Relaxed surfaces of BaSr2PdO5 (Immm)

Miller indices refer to the conventional cell with roughly a = 4.0 Å, b = 6.0 Å, c = 11.8 Å. A slab's termination, or an adsorbate's site, needn't be the most stable one. Unless it was free, the lattice is the bulk crystal's, which may come from another functional.

A (011) slab (6 Ba, 30 O, 6 Pd and 12 Sr atoms), relaxed in r2SCAN with the first 24 atoms held:
54
Lattice="6.8545 0 0 -2.2751 7.5632 0 0 0 31.6992" pbc="T T F"
O 0.054 2.078 12.473
O -1.084 5.86 12.473
Ba 2.577 0.775 13.2
Ba 1.44 4.557 13.2
O 3.963 3.254 13.926
O 2.825 7.035 13.926
Sr 5.97 1.796 14.734
Sr 4.832 5.577 14.734
O 1.417 2.488 15.276
O 0.279 6.27 15.276
O 3.866 1.163 15.85
Pd 3.297 3.054 15.85
O 2.728 4.944 15.85
Pd 2.159 6.835 15.85
O 5.177 3.619 16.423
O 4.039 7.401 16.423
Sr 1.761 0.53 16.965
Sr 0.624 4.311 16.965
O 2.631 2.853 17.773
O 1.494 6.635 17.773
Ba 5.154 1.55 18.499
Ba 4.017 5.332 18.499
O 0.823 0.248 19.226
O -0.315 4.029 19.226
Ba 0.383 0.094 8.206
O 1.514 2.346 8.636
O 0.309 6.447 8.631
Sr 2.138 4.751 9.349
Sr 3.478 1.064 9.527
O 5.774 1.583 9.942
O 4.497 5.636 9.904
Pd 0.745 2.28 10.536
Pd -0.402 6.068 10.525
O 1.447 0.434 10.749
O 0.303 4.214 10.789
O 2.63 2.884 11.098
O 1.48 6.606 11.112
Sr 4.929 3.576 11.605
Sr 3.779 7.297 11.706
Sr 0.54 6.373 19.993
Sr 1.665 2.531 20.094
O 3.964 3.223 20.601
O 2.839 7.065 20.587
O -0.564 1.893 20.91
O 5.147 5.674 20.95
Pd 0.141 0.039 21.174
Pd -1.006 3.828 21.163
O 2.097 0.471 21.795
O 0.82 4.525 21.757
Sr 3.116 5.043 22.172
Sr 4.456 1.356 22.35
O 5.08 3.761 23.064
O 4.009 7.224 23.068
Ba -0.644 6.013 23.493

A (112) slab (8 Ba, 40 O, 8 Pd and 16 Sr atoms), relaxed in r2SCAN with the first 30 atoms held:
72
Lattice="6.8545 0 0 2.8791 13.9788 0 0 0 27.325" pbc="T T F"
Sr 7.972 6.759 12.003
Sr 9.412 13.749 12.003
O 1.98 0.633 12.174
Pd 3.86 1.436 12.229
Ba 4.579 4.931 12.229
O 3.419 7.622 12.174
Pd 5.299 8.426 12.229
Ba 6.019 11.92 12.229
O 5.74 2.24 12.284
O 7.179 9.229 12.284
Sr 1.187 3.102 12.455
Sr 2.626 10.092 12.455
O 4.525 0.108 13.635
O 5.965 7.098 13.635
O 3.291 2.669 13.663
O 2.056 5.23 13.69
O 4.73 9.658 13.663
O 3.496 12.219 13.69
Sr 5.395 2.236 14.87
Sr 6.835 9.225 14.87
O 0.842 3.098 15.041
O 2.282 10.087 15.041
Ba 2.002 0.407 15.096
Pd 2.722 3.902 15.096
Ba 3.442 7.396 15.096
Pd 4.162 10.891 15.096
O 4.602 4.705 15.151
O 6.042 11.695 15.151
Sr 6.904 5.568 15.323
Sr 8.343 12.557 15.323
O 5.761 7.609 8.251
O 8.467 11.329 8.255
O 1.154 2.531 8.515
Sr 3.865 11.384 9.018
Sr 2.27 4.385 9.181
O 4.61 5.218 9.322
Ba 5.748 2.693 9.448
Pd 6.417 6.159 9.381
Ba 7.052 9.494 9.398
O 6.045 12.207 9.4
O 8.286 6.966 9.484
Pd 7.954 12.733 9.502
Sr 2.207 0.738 9.593
Sr 3.748 7.551 9.578
O 2.992 13.473 9.587
O 4.513 0.448 10.547
O 7.168 4.677 10.691
O 4.593 9.739 10.749
O 3.194 2.842 10.893
O 5.7 6.915 11.03
O 8.438 11.632 10.988
O 6.438 0.695 16.337
O 2.321 5.412 16.295
O 4.827 9.485 16.432
O 3.428 2.588 16.576
O 7.708 7.65 16.634
O 3.509 11.879 16.778
Sr 4.273 4.776 17.747
Sr 5.814 11.589 17.732
O 7.909 12.833 17.738
O 6.59 5.361 17.841
Pd 2.947 13.573 17.823
O 1.976 0.121 17.926
Ba 0.97 2.834 17.927
Pd 1.604 6.169 17.944
Ba 2.274 9.635 17.877
O 3.412 7.109 18.003
Sr 5.752 7.942 18.144
Sr 4.156 0.943 18.307
O 6.867 9.797 18.81
O 6.409 0.998 19.07
O 2.26 4.718 19.074

A (001) slab (3 Ba, 15 O, 3 Pd and 6 Sr atoms), relaxed in r2SCAN with the first 11 atoms held:
27
Lattice="3.949 0 0 0 5.9439 0 0 0 32.434" pbc="T T F"
Sr 1.974 0 12.829
Sr 0 2.972 13.753
O 1.974 1.572 14.726
O 1.974 4.372 14.726
Ba 0 0 16.217
O 0 2.972 16.217
Pd 1.974 2.972 16.217
O 1.974 1.572 17.708
O 1.974 4.372 17.708
Sr 0 2.972 18.681
Sr 1.974 0 19.605
Sr 1.974 0 8.047
O 0 1.37 8.858
O 0 4.574 8.858
Ba 1.974 2.972 10.244
O 1.974 0 10.319
Pd 0 0 10.391
O 0 1.397 11.873
O 0 4.546 11.873
O 0 1.397 20.561
O 0 4.546 20.561
Pd 0 0 22.043
O 1.974 0 22.115
Ba 1.974 2.972 22.19
O 0 1.37 23.576
O 0 4.574 23.576
Sr 1.974 0 24.387

A (110) slab (8 Ba, 40 O, 8 Pd and 16 Sr atoms), relaxed in r2SCAN with the first 22 atoms held:
72
Lattice="7.1361 0 0 0 11.7052 0 0 0 28.9569" pbc="T T F"
Ba 2.185 0 12.834
Pd 5.753 0 12.834
Pd 2.185 5.853 12.834
Ba 5.753 5.853 12.834
O 4.587 1.491 13.609
O 1.019 4.362 13.609
O 1.019 7.343 13.609
O 4.587 10.214 13.609
O 6.846 0 14.478
Sr 6.846 2.464 14.478
Sr 3.278 3.388 14.478
O 3.278 5.853 14.478
Sr 3.278 8.317 14.478
Sr 6.846 9.241 14.478
O 1.969 1.491 15.348
O 5.537 4.362 15.348
O 5.537 7.343 15.348
O 1.969 10.214 15.348
Pd 0.803 0 16.123
Ba 4.371 0 16.123
Ba 0.803 5.853 16.123
Pd 4.371 5.853 16.123
O 5.764 5.853 7.982
Sr 6.215 3.482 8.057
Sr 6.215 8.223 8.057
O 1.136 4.378 8.86
O 1.136 7.328 8.86
O 5.257 1.446 8.971
O 5.257 10.26 8.971
Pd 7.063 5.853 9.535
Pd 3.922 0 9.569
Ba 3.42 5.853 9.633
Ba 0.244 0 9.778
O 2.549 1.42 10.18
O 2.549 10.286 10.18
O 5.91 4.334 10.296
O 5.91 7.371 10.296
Sr 1.132 3.366 11.121
Sr 1.132 8.339 11.121
Sr 4.649 2.484 11.172
Sr 4.649 9.221 11.172
O 0.87 5.853 11.346
O 4.366 0 11.446
O 6.941 1.471 12.041
O 3.324 4.372 12.018
O 3.324 7.333 12.018
O 6.941 10.235 12.041
O 6.8 1.481 16.939
O 3.183 4.382 16.916
O 3.183 7.323 16.916
O 6.8 10.225 16.939
O 5.758 5.853 17.511
O 2.118 0 17.611
Sr 1.855 2.486 17.835
Sr 5.475 3.369 17.785
Sr 5.475 8.337 17.785
Sr 1.855 9.219 17.835
O 4.214 1.519 18.661
O 4.214 10.187 18.661
O 0.439 4.433 18.777
O 0.439 7.272 18.777
Ba 2.744 5.853 19.179
Ba 6.704 0 19.323
Pd 3.061 0 19.422
Pd 6.202 5.853 19.388
O 4.867 4.407 19.986
O 4.867 7.298 19.986
O 1.852 1.475 20.097
O 1.852 10.23 20.097
Sr 3.909 2.37 20.9
Sr 3.909 9.335 20.9
O 4.359 0 20.975

A (101) slab (3 Ba, 15 O, 3 Pd and 6 Sr atoms), relaxed in r2SCAN with the first 9 atoms held:
27
Lattice="5.9439 0 0 -2.9719 6.1767 0 0 0 26.2375" pbc="T T F"
Sr 2.972 1.073 11.642
O 1.4 2.871 12.248
O 4.543 2.871 12.248
Pd 0 4.283 12.725
O -1.4 5.696 13.201
O 1.4 5.696 13.201
Sr 0 1.317 13.808
O 0 3.652 14.596
Ba 2.972 3.652 14.596
Sr 2.972 2.381 8.058
O -1.392 3.964 8.721
O 1.392 3.964 8.721
Pd 0 5.381 9.028
O 1.644 0.723 9.372
O 4.3 0.723 9.372
Sr 0 2.438 10.045
Ba 2.972 4.983 10.685
O 0 5.079 10.913
Sr 0 5.953 15.391
O 1.418 1.624 16.099
O 4.525 1.624 16.099
Pd 0 3.055 16.6
O -1.457 4.449 16.932
O 1.457 4.449 16.932
Sr 0 0.114 17.455
Ba 2.972 2.65 18.033
O 0 2.322 18.439

A (100) slab (6 Ba, 30 O, 6 Pd and 12 Sr atoms), relaxed in r2SCAN with the first 18 atoms held:
54
Lattice="5.9439 0 0 0 11.7052 0 0 0 25.6724" pbc="T T F"
Ba 0 0 11.849
O 2.972 0 11.849
Sr 2.972 2.464 11.849
O 1.4 4.362 11.849
O 4.543 4.362 11.849
Pd 0 5.853 11.849
O 1.4 7.343 11.849
O 4.543 7.343 11.849
Sr 2.972 9.241 11.849
Pd 2.972 0 13.823
O 1.572 1.491 13.823
O 4.372 1.491 13.823
Sr 0 3.388 13.823
O 0 5.853 13.823
Ba 2.972 5.853 13.823
Sr 0 8.317 13.823
O 1.572 10.214 13.823
O 4.372 10.214 13.823
O 2.972 0 7.718
Sr 2.972 2.659 7.863
Sr 2.972 9.047 7.863
O 1.377 4.362 8.023
O 4.567 4.362 8.023
Pd 0 5.853 7.958
O 1.377 7.343 8.023
O 4.567 7.343 8.023
Ba 0 0 8.247
Pd 2.972 0 9.715
O 1.57 1.479 9.745
O 4.374 1.479 9.745
Ba 2.972 5.853 9.684
O 1.57 10.226 9.745
O 4.374 10.226 9.745
Sr 0 3.415 9.864
O 0 5.853 9.857
Sr 0 8.29 9.864
O 2.972 0 15.815
Sr 2.972 2.437 15.809
Sr 2.972 9.268 15.809
O 1.402 4.373 15.927
O 4.542 4.373 15.927
O 1.402 7.332 15.927
O 4.542 7.332 15.927
Ba 0 0 15.988
Pd 0 5.853 15.958
Ba 2.972 5.853 17.426
O 1.595 1.49 17.65
O 4.349 1.49 17.65
O 1.595 10.215 17.65
O 4.349 10.215 17.65
Pd 2.972 0 17.714
Sr 0 3.194 17.809
Sr 0 8.511 17.809
O 0 5.853 17.955

A (101) slab (6 Ba, 30 O, 6 Pd and 12 Sr atoms), relaxed in r2SCAN with the first 22 atoms held:
54
Lattice="5.9439 0 0 0 12.3534 0 0 0 27.0253" pbc="T T F"
O 0 4.914 11.642
Ba 2.972 4.914 11.642
Ba 0 11.091 11.642
O 2.972 11.091 11.642
Sr 2.972 1.073 12.43
Sr 0 7.249 12.43
O 1.4 2.871 13.036
O 4.543 2.871 13.036
O 1.572 9.047 13.036
O 4.372 9.047 13.036
Pd 0 4.283 13.513
Pd 2.972 10.46 13.513
O 1.4 5.696 13.989
O 4.543 5.696 13.989
O 1.572 11.873 13.989
O 4.372 11.873 13.989
Sr 0 1.317 14.596
Sr 2.972 7.494 14.596
O 0 3.652 15.384
Ba 2.972 3.652 15.384
Ba 0 9.829 15.384
O 2.972 9.829 15.384
O 2.972 0.125 7.828
Ba 0 12.116 8.214
Sr 2.972 2.424 8.772
Sr 0 8.444 8.855
O 1.495 10.289 9.304
O 4.448 10.289 9.304
O 1.373 4.029 9.452
O 4.571 4.029 9.452
Pd 2.972 11.693 9.637
Pd 0 5.43 9.795
O 1.569 0.747 10.152
O 4.375 0.747 10.152
O 1.336 6.958 10.214
O 4.608 6.958 10.214
Sr 2.972 8.723 10.778
Sr 0 2.539 10.873
Sr 0 6.02 16.247
Sr 2.972 12.204 16.152
O 1.636 7.785 16.811
O 4.308 7.785 16.811
O 1.403 1.642 16.873
O 4.541 1.642 16.873
Pd 2.972 9.313 17.23
Pd 0 3.05 17.389
O 1.599 10.714 17.573
O 4.345 10.714 17.573
O 1.477 4.454 17.721
O 4.467 4.454 17.721
Sr 2.972 6.299 18.17
Sr 0 12.319 18.253
Ba 2.972 2.627 18.811
O 0 2.265 19.197

A (213) slab (7 Ba, 35 O, 7 Pd and 14 Sr atoms), relaxed in r2SCAN with the first 22 atoms held:
63
Lattice="6.8545 0 0 -2.8378 11.865 0 0 0 27.425" pbc="T T F"
O 4.557 4.324 11.875
Pd -0.418 5.091 12.123
O 1.591 11.023 12.123
O 1.462 5.857 12.37
Sr 3.764 6.653 12.745
O 3.194 1.636 12.769
Ba 0.302 8.482 12.967
O 0.248 3.462 13.166
Sr 3.695 10.311 13.19
O -0.858 11.106 13.564
Pd 3.86 0.008 13.812
O -0.987 5.94 13.812
O 5.74 0.774 14.059
Sr 1.187 1.57 14.434
O 4.633 8.418 14.458
Ba 4.579 3.399 14.656
Sr 1.118 5.228 14.879
O 1.688 10.244 14.855
O 3.419 6.023 15.254
O 3.291 0.857 15.501
Pd -1.555 6.79 15.501
O 0.325 7.557 15.748
O 1.354 1.382 7.913
Sr 3.608 1.738 7.981
Ba 3.555 11.667 8.047
O 5.758 2.477 8.697
O 2.685 9.353 8.702
O 3.735 6.646 8.799
Pd 0.799 2.854 9.089
O 2.759 3.279 9.409
Sr 4.826 4.767 9.437
O 1.419 11.845 9.441
Ba 1.423 6.998 9.636
Sr 4.763 8.492 9.819
O 0.274 4.45 10.268
O 0.244 9.375 10.313
Pd 2.113 10.16 10.375
O 4.016 11.012 10.55
Sr -0.511 11.66 10.99
O -1.067 6.738 11.162
Ba 5.503 1.679 11.433
O 2.831 8.573 11.451
Sr 2.256 3.63 11.691
Sr 2.603 8.257 15.957
O 2.111 3.342 16.135
Ba -0.651 10.3 16.257
O -0.904 5.136 16.462
Sr 5.471 0.206 16.774
O 0.888 0.998 16.85
Pd 2.757 1.729 17.222
O 4.652 2.491 17.294
O 4.557 7.43 17.336
Sr 0.131 3.261 17.856
O 3.388 0.033 18.043
Ba 3.516 4.884 17.955
Sr 0.058 7.084 18.183
O 2.085 8.628 18.269
Pd 4.034 9.156 18.477
O 2.302 2.58 18.825
O 1.179 5.181 18.752
O -0.94 9.268 18.853
O 3.378 10.806 19.075
Sr 1.072 10.369 19.622
